Relaxed structures: I4/mmm Sr4P2O(110) on Fm-3m PbSe(110)

2 cells of Sr4P2O(110) on 4 of PbSe(110), with [1-11] along [1-10]; the film is strained by +3.5% and −4.6% in the plane and +1.0% along its normal. The learned potential PET-MAD placed the film on the substrate, for up to three pairs of terminations. DFT then relaxed up to 6 Å on each side of the interface, with the rest of the substrate held and the rest of the film rigid, and the same atoms of each slab alone.

The interface (14 O, 28 P, 44 Pb, 44 Se and 56 Sr atoms), relaxed in r2SCAN+rVV10:
186
Lattice="-8.6904 0 0 -4.3452 -12.2901 0 0 0 60.48" pbc="T T F"
Se -8.694 -9.304 7.027
Se -4.348 -9.304 7.027
Se -8.694 -3.159 7.027
Se -4.348 -3.159 7.027
Pb -8.689 -12.093 7.065
Pb -4.343 -12.093 7.065
Pb -8.689 -5.948 7.065
Pb -4.343 -5.948 7.065
Pb -10.866 -9.207 8.971
Pb -6.521 -9.207 8.971
Se -10.861 -6.152 8.995
Se -6.516 -6.152 8.995
Pb -6.521 -3.062 8.971
Pb -2.175 -3.062 8.971
Se -6.516 -0.007 8.995
Se -2.171 -0.007 8.995
Pb -8.689 -12.264 11.379
Pb -4.344 -12.264 11.379
Se -8.688 -9.251 11.38
Se -4.343 -9.251 11.38
Pb -8.689 -6.119 11.379
Pb -4.344 -6.119 11.379
Se -8.688 -3.106 11.38
Se -4.343 -3.106 11.38
Pb -10.863 -9.217 13.461
Pb -6.518 -9.217 13.461
Se -6.518 -6.145 13.461
Se -2.173 -6.145 13.461
Pb -6.518 -3.072 13.461
Pb -2.173 -3.072 13.461
Se -6.518 0 13.461
Se -2.173 0 13.461
Se -8.69 -9.217 15.633
Se -4.345 -9.217 15.633
Pb -8.69 -6.145 15.633
Pb -4.345 -6.145 15.633
Se -8.69 -3.072 15.633
Se -4.345 -3.072 15.633
Pb -4.345 0 15.633
Pb 0 0 15.633
Pb -10.863 -9.217 17.806
Pb -6.518 -9.217 17.806
Se -6.518 -6.145 17.806
Se -2.173 -6.145 17.806
Pb -6.518 -3.072 17.806
Pb -2.173 -3.072 17.806
Se -6.518 0 17.806
Se -2.173 0 17.806
Se -8.69 -9.217 19.979
Se -4.345 -9.217 19.979
Pb -8.69 -6.145 19.979
Pb -4.345 -6.145 19.979
Se -8.69 -3.072 19.979
Se -4.345 -3.072 19.979
Pb -4.345 0 19.979
Pb 0 0 19.979
Pb -10.863 -9.217 22.151
Pb -6.518 -9.217 22.151
Se -6.518 -6.145 22.151
Se -2.173 -6.145 22.151
Pb -6.518 -3.072 22.151
Pb -2.173 -3.072 22.151
Se -6.518 0 22.151
Se -2.173 0 22.151
Se -8.768 -9.185 24.287
Se -8.546 -3.085 24.332
Se -4.511 -9.222 24.368
Pb -8.586 -6.102 24.372
Se -4.216 -3.078 24.413
Pb -0.043 -0.053 24.421
Pb -4.324 0 24.405
Pb -4.343 -6.154 24.45
Se -10.863 -12.239 26.235
Pb -10.889 -9.279 26.275
Pb -6.594 -9.359 26.383
Pb -2.108 -3.079 26.393
Se -10.778 -6.173 26.516
Pb -6.398 -3.083 26.514
Se -6.523 -6.044 26.715
Se -6.536 -12.278 26.769
Pb -4.022 -6.084 28.597
Se -3.894 -3.132 28.69
Se -5.32 -8.651 28.903
Se -9.926 -9.749 29.008
Se -7.67 -1.93 29.019
Pb -5.056 -0.421 29.018
Pb -12.545 -10.981 29.192
Sr -8.087 -7.528 29.747
Sr -1.807 -1.082 29.845
Pb -8.818 -4.304 30.046
O -1.232 -2.844 31.49
O -7.567 -8.735 31.664
Sr -3.793 -3.892 31.698
P -6.748 -5.008 31.781
P -4.321 -0.564 31.838
P -4.296 -11.276 31.923
Sr -5.057 -7.952 31.873
P -10.911 -6.646 31.902
Sr -10.218 -9.863 31.98
Sr -7.091 -1.739 32.024
Sr -7.046 -10.53 33.068
Sr -9.402 -4.366 33.34
Sr -8.209 -7.352 33.388
Sr -1.698 -1.314 33.366
O -6.655 -11.988 34.991
Sr -3.92 -10.904 35.141
P -9.749 -9.666 35.121
P -5.595 -8.134 35.095
Sr -2.822 -6.92 35.114
O -8.527 -5.697 35.074
Sr -6.154 -4.728 35.118
P -3.227 -3.543 35.086
P -7.771 -1.921 35.114
Sr -4.849 -0.681 35.133
Sr -7.129 -10.41 36.747
Sr -8.216 -7.338 36.748
Sr -9.302 -4.265 36.747
Sr -1.699 -1.193 36.748
P -4.503 -11.119 38.46
Sr -10.338 -9.945 38.461
O -7.675 -8.875 38.461
Sr -5.009 -7.803 38.461
P -10.843 -6.628 38.459
P -6.676 -4.974 38.46
Sr -3.82 -3.8 38.461
O -1.157 -2.73 38.461
Sr -7.181 -1.658 38.461
P -4.325 -0.483 38.459
Sr -7.13 -10.41 40.174
Sr -8.216 -7.337 40.174
Sr -9.303 -4.265 40.174
Sr -1.698 -1.192 40.174
O -6.589 -11.948 41.887
Sr -3.922 -10.875 41.887
P -9.757 -9.701 41.885
P -5.589 -8.047 41.887
Sr -2.734 -6.873 41.887
O -8.761 -5.803 41.887
Sr -6.095 -4.73 41.887
P -3.239 -3.556 41.885
P -7.762 -1.902 41.887
Sr -4.906 -0.728 41.887
Sr -7.129 -10.41 43.6
Sr -8.216 -7.338 43.6
Sr -9.302 -4.265 43.6
Sr -1.699 -1.193 43.6
P -4.503 -11.119 45.313
Sr -10.338 -9.945 45.313
O -7.675 -8.875 45.314
Sr -5.009 -7.803 45.313
P -10.843 -6.628 45.311
P -6.676 -4.974 45.313
Sr -3.82 -3.8 45.313
O -1.157 -2.73 45.314
Sr -7.181 -1.658 45.313
P -4.325 -0.483 45.311
Sr -7.13 -10.41 47.027
Sr -8.216 -7.337 47.026
Sr -9.303 -4.265 47.027
Sr -1.698 -1.192 47.026
Sr -3.978 -10.899 48.65
P -5.552 -8.103 48.631
Sr -6.15 -4.754 48.65
P -7.724 -1.958 48.631
O -6.516 -11.902 48.748
P -9.742 -9.726 48.694
Sr -2.731 -6.864 48.67
O -8.688 -5.757 48.748
P -3.224 -3.581 48.694
Sr -4.903 -0.719 48.67
Sr -8.16 -7.503 50.242
Sr -1.643 -1.358 50.242
Sr -7.061 -10.553 50.718
Sr -9.234 -4.408 50.718
Sr -10.33 -10.082 51.817
Sr -3.812 -3.937 51.817
P -4.355 -11.239 51.88
Sr -5.032 -7.934 51.851
P -10.822 -6.795 51.884
P -6.528 -5.094 51.88
Sr -7.205 -1.788 51.851
P -4.304 -0.65 51.884
O -7.458 -8.643 52.218
O -0.941 -2.498 52.218
Sr -8.291 -6.929 53.508
Sr -1.773 -0.784 53.508

The strained slab of I4/mmm Sr4P2O(110) alone (14 O, 28 P and 56 Sr atoms), relaxed in r2SCAN+rVV10:
98
Lattice="-8.6904 0 0 -4.3452 -12.2901 0 0 0 38.4" pbc="T T F"
Sr -8.28 -6.919 7.588
Sr -1.905 -0.863 7.58
O -7.386 -8.605 8.858
O -1.427 -2.714 8.851
P -4.391 -11.399 9.189
P -10.806 -6.87 9.213
P -6.534 -5.045 9.176
Sr -3.709 -3.885 9.238
P -4.365 -0.585 9.22
Sr -10.413 -10.112 9.319
Sr -5.028 -7.856 9.268
Sr -7.095 -1.788 9.316
Sr -7.044 -10.554 10.343
Sr -9.252 -4.447 10.368
Sr -1.648 -1.391 10.841
Sr -8.178 -7.549 10.851
O -6.586 -11.942 12.325
O -8.671 -5.774 12.327
P -9.752 -9.741 12.413
P -5.563 -8.142 12.436
Sr -2.736 -6.887 12.435
Sr -6.147 -4.764 12.41
P -3.212 -3.602 12.412
P -7.734 -1.972 12.437
Sr -4.864 -0.705 12.438
Sr -3.974 -10.941 12.452
Sr -7.125 -10.431 14.062
Sr -8.212 -7.359 14.063
Sr -9.297 -4.286 14.062
Sr -1.694 -1.214 14.063
P -4.499 -11.141 15.775
Sr -10.333 -9.967 15.776
O -7.67 -8.897 15.776
Sr -5.004 -7.824 15.775
P -10.838 -6.65 15.774
P -6.671 -4.996 15.775
Sr -3.815 -3.822 15.776
O -1.153 -2.752 15.776
Sr -7.177 -1.679 15.775
P -4.321 -0.505 15.774
Sr -7.125 -10.432 17.489
Sr -8.211 -7.359 17.488
Sr -9.298 -4.287 17.489
Sr -1.693 -1.214 17.488
O -6.584 -11.969 19.202
Sr -3.918 -10.897 19.202
P -9.752 -9.723 19.2
P -5.585 -8.068 19.201
Sr -2.729 -6.894 19.202
O -8.757 -5.824 19.202
Sr -6.09 -4.752 19.202
P -3.234 -3.577 19.2
P -7.757 -1.923 19.201
Sr -4.902 -0.749 19.202
Sr -7.125 -10.431 20.915
Sr -8.212 -7.359 20.915
Sr -9.297 -4.286 20.915
Sr -1.694 -1.214 20.915
P -4.499 -11.141 22.628
Sr -10.333 -9.967 22.628
O -7.67 -8.897 22.628
Sr -5.004 -7.824 22.628
P -10.838 -6.65 22.626
P -6.671 -4.996 22.628
Sr -3.815 -3.822 22.628
O -1.153 -2.752 22.628
Sr -7.177 -1.679 22.628
P -4.321 -0.505 22.626
Sr -7.125 -10.432 24.342
Sr -8.211 -7.359 24.341
Sr -9.298 -4.287 24.342
Sr -1.693 -1.214 24.341
P -5.547 -8.124 25.946
P -7.72 -1.979 25.946
Sr -3.973 -10.921 25.965
P -9.737 -9.747 26.009
Sr -2.726 -6.886 25.985
Sr -6.146 -4.776 25.965
P -3.219 -3.602 26.009
Sr -4.899 -0.741 25.985
O -6.511 -11.923 26.063
O -8.684 -5.778 26.063
Sr -8.156 -7.524 27.556
Sr -1.638 -1.379 27.556
Sr -7.057 -10.575 28.033
Sr -9.229 -4.429 28.033
Sr -10.325 -10.103 29.132
Sr -3.808 -3.958 29.132
P -4.351 -11.26 29.195
Sr -5.027 -7.955 29.166
P -10.817 -6.816 29.198
P -6.523 -5.115 29.195
Sr -7.2 -1.81 29.166
P -4.299 -0.671 29.198
O -7.454 -8.665 29.532
O -0.936 -2.52 29.532
Sr -8.286 -6.95 30.823
Sr -1.768 -0.805 30.823
